Relaxed surfaces of BiLu7Mo4O24 (C2)

Miller indices refer to the conventional cell with roughly a = 16.3 Å, b = 10.9 Å, c = 5.3 Å, beta = 108.6°. A slab's termination, or an adsorbate's site, needn't be the most stable one. Unless it was free, the lattice is the bulk crystal's, which may come from another functional.

A (42-1) slab (4 Bi, 28 Lu, 16 Mo and 96 O atoms), relaxed in r2SCAN+U with the first 65 atoms held:
144
Lattice="9.8169 0 0 -3.1187 14.8939 0 0 0 28.0975" pbc="T T F"
O 6.951 0.278 11.824
O -2.986 14.864 11.835
O 2.586 5.526 11.889
O 8.213 6.99 11.857
O 5.393 5.147 12.003
O 0.608 13.101 11.979
O 9.11 2.724 12.075
Mo 8.569 1.014 12.25
O 4.933 7.765 12.327
Lu 3.405 9.575 12.348
Mo 6.397 11.94 12.391
Lu 2.769 13.187 12.443
Lu 1.43 3.582 12.473
Lu 0.635 7.322 12.458
Lu -0.794 14.625 12.588
Lu 7.782 4.959 12.668
Mo 4.074 6.187 12.663
Bi 0.069 10.809 12.672
Lu 7.084 8.545 12.797
Mo 5.045 2.31 12.881
O 5.528 10.397 12.906
O 4.522 0.607 13.012
O 0.124 5.226 13.068
O 5.104 12.989 13.109
O 6.754 2.922 13.208
O 3.621 3.338 13.248
O -1.971 12.617 13.188
O 2.298 11.155 13.322
O 2.646 7.755 13.35
O -0.615 8.751 13.569
O 1.242 1.606 13.705
O 8.37 0.812 14.032
O 6.74 6.533 14.129
O 4.006 5.775 14.393
O 2.821 13.431 14.568
O -0.661 14.447 14.735
O 1.609 4.052 14.877
O 8.427 4.359 14.867
O 4.063 9.607 14.931
O -0.128 11.071 14.899
O 5.202 2.288 15.022
O 6.869 9.228 15.046
O 0.769 6.806 15.117
Mo 0.228 5.095 15.292
Mo 1.175 1.128 15.433
O 6.409 11.846 15.37
Lu 4.881 13.656 15.39
Lu 7.363 2.374 15.486
Lu 2.906 7.663 15.515
Lu 2.111 11.404 15.5
Lu 3.8 3.812 15.63
Lu -0.559 9.04 15.71
Mo 5.55 10.268 15.705
Bi 1.545 14.89 15.714
Lu -1.257 12.626 15.84
Mo 6.521 6.392 15.923
O -2.813 14.478 15.948
O 5.998 4.689 16.054
O 1.6 9.308 16.111
O 2.623 1.804 16.23
O -0.118 2.176 16.151
O 8.23 7.003 16.25
O 5.097 7.419 16.29
O 6.893 0.342 16.365
O 4.122 11.836 16.393
O 4.581 8.207 7.632
O 0.33 13.293 8.037
O -0.104 5.088 8.531
O 2.81 11.27 8.462
O 1.182 1.37 8.749
O 5.594 10.966 8.664
O 6.724 2.813 8.784
O 6.202 6.313 8.882
O 4.715 13.633 8.873
O -0.76 9.005 8.958
O 4.001 1.022 9.103
O 3.364 3.605 9.09
Mo 4.866 7.743 9.228
Mo 4.217 11.902 9.254
Lu 8.847 3.327 9.441
Lu 1.822 5.359 9.494
Bi -1.386 6.781 9.51
Mo 2.637 2.016 9.595
O 3.867 6.203 9.643
Lu 1.296 9.268 9.555
Lu 7.554 10.297 9.612
Lu 6.693 14.498 9.622
Lu 6.277 0.946 9.692
Lu 5.617 4.431 9.712
Mo 0.489 13.122 9.717
O 0.168 11.339 9.899
O 6.333 8.625 10.035
O 2.212 13.72 10.048
O 8.486 1.173 10.076
O 3.549 8.836 10.102
O 0.905 7.147 10.223
O -1.052 14.019 10.225
O 1.116 3.582 10.387
O 7.672 4.61 10.575
O 6.487 12.434 10.65
O 3.849 11.634 11.017
O 5.269 2.451 11.088
O 2.524 1.66 11.364
O 1.322 9.343 11.605
O -2.122 10.368 11.714
O 0.876 12.815 16.561
O 2.755 5.689 16.766
O 0.039 4.876 17.069
O -1.677 10.589 17.15
O 5.461 9.833 17.455
O 7.346 2.765 17.612
O 4.144 3.709 17.751
O 3.18 8.247 17.916
O 4.353 0.138 18.011
O 6.677 6.31 18.035
O 0.012 8.495 18.041
O 5.571 13.585 18.004
O -1.409 13.38 18.073
O 2.071 10.945 18.259
Lu -0.308 2.853 18.417
Lu -0.95 6.377 18.419
Mo 1.688 9.155 18.439
Mo 2.643 5.315 18.535
Lu 5.281 7.775 18.505
Lu 4.357 11.921 18.49
Lu 6.675 0.482 18.57
O 1.352 1.13 18.618
Lu 3.426 1.933 18.646
Lu 0.896 12.947 18.618
Mo -2.784 14.449 18.849
Mo -2.073 10.404 18.906
Bi 6.243 3.937 18.98
O 1.288 6.313 19.038
O 8.732 0.977 19.127
O 1.925 3.721 19.068
O 2.976 13.343 19.165
O 7.247 8.696 19.303
O 8.518 4.514 19.384
O 4.062 6.031 19.367
O 6.342 11.335 19.447
O 5.433 1.999 19.596
O -0.639 11.021 19.685
O 1.806 9 20.12
O -2.639 13.986 20.458

A (100) slab (2 Bi, 14 Lu, 8 Mo and 48 O atoms), relaxed in r2SCAN+U with the first 32 atoms held:
72
Lattice="5.3001 0 0 0 10.9175 0 0 0 30.2261" pbc="T T F"
O 1.244 2.919 12.379
O 1.792 0.361 12.494
O 3.783 8.112 12.482
O 4.433 10.628 12.48
O 4.04 5.224 12.681
O 1.426 5.643 12.717
O 3.816 2.392 12.844
O 1.12 8.575 12.88
Mo 5.038 9.407 13.647
Mo 2.449 1.541 13.653
Lu 0.207 4.178 13.874
Lu 2.848 6.705 13.91
O 1.187 2.223 14.786
O 3.261 0.533 14.911
O 3.904 8.651 14.89
O 0.598 10.372 14.919
O 3.963 3.193 15.336
O 1.968 4.913 15.308
O 4.605 5.992 15.315
O 1.379 7.682 15.44
Lu 5.018 1.246 16.316
Lu 2.359 9.637 16.352
Mo 2.828 3.948 16.579
Mo 0.117 7 16.573
O 1.446 3.116 17.346
O 4.05 7.851 17.382
O 1.14 0.184 17.51
O 3.826 10.683 17.545
O 4.084 2.654 17.744
O 3.433 5.169 17.746
O 0.774 5.82 17.732
O 1.322 8.378 17.847
O 2.114 0.498 7.604
O 4.789 10.462 7.58
O 3.831 2.64 7.741
O 1.155 8.27 7.737
Mo 2.85 1.514 8.734
Mo 0.204 9.441 8.717
Lu 5.158 3.967 8.929
Lu 2.503 6.953 8.918
O 1.447 2.432 9.522
O 4.078 8.542 9.463
O 3.971 5.574 9.572
O 1.362 5.287 9.78
O 3.611 0.421 9.999
O 0.944 10.54 10.007
O 1.585 8.024 10.347
O 4.157 2.96 10.365
Lu 0.049 1.404 11.235
Lu 2.703 9.593 11.224
Lu 2.66 4.239 11.303
Bi 0.022 6.647 11.298
Bi 2.544 1.189 18.928
Lu 5.206 9.697 18.923
Lu 5.164 4.134 19.002
Lu 2.517 6.863 18.991
O 0.981 2.566 19.88
O 3.709 8.419 19.861
O 1.622 5.081 20.219
O 4.255 5.88 20.227
O 1.204 10.746 20.446
O 3.895 0.115 20.654
O 1.119 7.891 20.704
O 3.788 3.083 20.763
Lu 0.063 1.494 21.308
Lu 2.708 9.426 21.297
Mo 2.362 3.983 21.509
Mo 5.017 6.973 21.492
O 1.411 2.811 22.49
O 4.035 8.099 22.485
O 3.078 5.004 22.646
O 0.452 5.957 22.622

A (110) slab (2 Bi, 14 Lu, 8 Mo and 48 O atoms), relaxed in r2SCAN+U with the first 52 atoms held:
72
Lattice="5.3001 0 0 2.5661 9.4285 0 0 0 36.385" pbc="T T F"
Mo 5.038 7.385 11.896
O 6.42 6.278 12.131
O 3.783 5.686 12.278
O 3.874 2.087 12.751
Bi 5.3 3.828 12.798
O 1.26 1.873 13.113
O 3.904 7.961 13.232
Lu 5.093 0.295 13.275
Lu 2.848 6.035 14.252
O 6.679 7.849 14.341
O 1.426 4.447 14.427
Lu 2.65 2.471 14.71
O 4.04 4.176 14.748
O 4.056 0.785 15.167
O 1.484 0.101 15.328
O 4.605 6.768 15.646
Mo 5.417 8.377 15.553
Lu 5.507 4.543 16.291
O 1.244 2.595 16.452
O 1.968 6.137 16.522
Lu 5.3 0.875 16.958
O 3.816 2.669 17.151
O 6.075 8.639 17.186
O 3.433 8.274 17.725
O 3.963 5.165 17.941
Mo 2.828 6.615 18.045
Mo 2.449 2.836 18.314
O 1.187 4.154 18.413
O 1.792 1.208 18.605
O 4.433 0.819 19.127
O 6.746 6.759 19.168
Lu 5.216 8.604 19.352
O 4.084 6.815 19.775
O 3.261 3.278 19.863
Lu 5.018 4.836 20.095
O 5.898 2.66 20.747
Mo 5.038 1.064 20.798
O 3.686 9.385 21.033
O 6.349 8.794 21.179
O 6.44 5.195 21.653
Bi 2.566 6.936 21.7
O 3.826 4.981 22.015
O 3.904 1.64 22.133
Lu 2.359 3.403 22.177
O 1.379 1.528 23.243
Lu 5.414 9.143 23.153
O 3.992 7.555 23.329
Lu 5.216 5.579 23.612
O 6.606 7.283 23.649
O 1.322 3.893 24.069
O 4.05 3.208 24.229
Mo 5.417 2.056 24.455
O 4.968 3.03 7.502
O 1.359 4.786 8.804
Mo 5.646 3.314 9.014
O 1.16 1.765 9.467
O 4.148 3.598 10.112
O 4.288 7.226 10.322
Lu 2.756 5.303 10.439
Lu 2.508 1.86 11.209
O 1.666 3.742 11.215
O 5.936 9.015 11.762
O 4.555 0.428 24.641
O 3.69 5.671 25.135
Lu 2.717 7.508 25.173
Lu 2.501 4.122 25.843
O 0.895 2.258 26.004
O 6.411 5.855 26.152
O 4.051 7.62 26.928
Mo 4.91 6.076 27.296
O 3.889 4.614 27.516
O 5.64 6.324 28.79

A (221) slab (4 Bi, 28 Lu, 16 Mo and 96 O atoms), relaxed in r2SCAN+U with the first 68 atoms held:
144
Lattice="9.7715 0 0 3.3152 14.8514 0 0 0 28.2359" pbc="T T F"
O 4.66 1.945 11.626
O 5.536 6.384 11.643
O 1.467 4.397 11.65
O 1.052 1.801 11.821
O 10.375 14.484 11.752
O 5.846 9.242 11.884
O 10.059 10.865 11.896
O 7.108 13.508 11.959
O 8.377 3.205 12.273
Lu 3.053 0.638 12.404
O 3.375 8.1 12.383
Lu 6.647 1.648 12.48
Mo 4.111 3.94 12.457
Lu 5.626 11.899 12.544
Lu 9.118 12.77 12.464
Mo 12.464 14.171 12.468
Mo 10.136 3.277 12.618
Lu 7.591 5.487 12.596
Lu 11.968 10.161 12.626
Lu 1.506 6.572 12.713
Mo 5.141 7.802 12.669
Bi 8.504 9.292 12.68
O 5.855 3.949 12.814
O 4.458 13.938 12.759
O 10.559 8.529 13.193
O 9.614 5.242 13.308
O 3.471 5.403 13.298
O 7.533 11.239 13.257
O 11.711 12.738 13.26
O 8.724 0.751 13.437
O 7.11 7.417 13.434
O 3.17 2.748 13.474
O 5.305 0.241 13.775
O 4.263 10.437 13.75
O 10.361 2.853 14.338
O 4.883 7.605 14.485
O 2.859 0.303 14.716
O 6.928 2.29 14.709
O 9.367 12.703 14.691
O 11.767 10.39 14.817
O 7.238 5.149 14.949
O 5.759 12.558 14.886
O 1.68 6.771 14.961
O 8.5 9.414 15.024
O 3.313 13.962 15.338
O 4.767 4.006 15.448
Lu 10.51 8.676 15.529
Mo 4.084 10.078 15.534
Lu 7.761 11.395 15.469
Lu 11.354 12.406 15.545
Mo 8.818 14.698 15.523
Lu 7.018 7.806 15.609
Lu 8.983 1.394 15.661
Mo 6.533 3.708 15.735
Bi 9.896 5.198 15.745
Lu 3.588 6.067 15.691
Mo 5.072 14.035 15.683
Lu 2.898 2.478 15.778
O 5.85 9.845 15.824
O 10.562 14.707 15.879
O 2.179 4.435 16.258
O 8.925 7.146 16.322
O 3.331 8.644 16.325
O 1.234 1.148 16.373
O 4.863 1.309 16.363
O 8.502 3.324 16.499
O 3.659 11.509 16.502
O 7.878 13.506 16.539
O 7.959 3.163 7.645
O 2.296 8.288 7.818
O 4.224 10.79 8.528
O 9.643 5.68 8.676
O 3.34 5.987 8.768
O 5.255 0.198 8.913
O 2.395 2.712 8.903
O 5.734 3.725 8.899
O 7.059 7.261 8.904
O 4.335 13.66 8.881
O 9.623 8.438 8.963
O 11.634 12.342 9.072
Mo 7.721 3.331 9.314
Lu 1.748 4.707 9.447
Mo 2.736 7.916 9.399
Lu 4.409 2.115 9.46
Lu 5.357 5.78 9.455
Mo 8.767 7.008 9.47
Mo 3.654 12.135 9.504
Lu 1.019 1.24 9.637
Bi 7.136 13.451 9.607
O 4.551 8.074 9.656
Lu 5.993 9.734 9.689
Lu 10.438 14.315 9.658
O 9.527 3.061 9.76
Lu 9.969 10.621 9.788
O 7.963 10.085 10.04
O 7.143 1.781 10.147
O 9.153 12.676 10.138
O 2.85 0.461 10.268
O 7.499 4.957 10.257
O 2.112 9.44 10.317
O 5.617 11.716 10.407
O 1.684 6.784 10.494
O 3.887 4.295 10.736
O 12.573 14.652 10.701
O 8.792 6.981 11.282
O 3.317 11.857 11.322
O 5.65 6.255 16.922
O 10.101 10.874 16.862
O 5.33 13.65 17.393
O 6.317 3.395 17.565
O 7.587 11.118 17.734
O 10.868 8.316 17.763
O 11.49 12.947 17.843
O 3.063 2.555 17.913
O 3.26 6.294 17.898
O 7.12 8.502 17.909
O 8.551 1.264 18.154
O 9.902 5.376 18.186
Lu 2.213 4.458 18.449
Lu 9.037 7.429 18.387
O 9.444 14.819 18.412
Lu 4.925 1.794 18.534
Lu 3.069 8.351 18.458
O 4.648 9.852 18.481
Lu 8.588 3.689 18.58
Mo 5.435 5.848 18.713
Mo 10.188 10.784 18.677
Lu 3.825 12.109 18.664
Lu 7.543 13.204 18.72
Bi 1.478 1.014 18.802
Mo 6.454 10.038 18.809
Mo 11.264 14.532 18.908
O 7.186 5.531 19.148
O 11.929 10.567 19.205
O 3.582 0.331 19.343
O 0.715 3.064 19.342
O 4.503 4.412 19.301
O 9.335 9.447 19.431
O 5.871 11.94 19.355
O 3.378 14.055 19.391
O 9.422 12.174 19.456
O 4.923 7.233 19.632
O 6.84 9.655 20.4
O 10.926 14.68 20.565
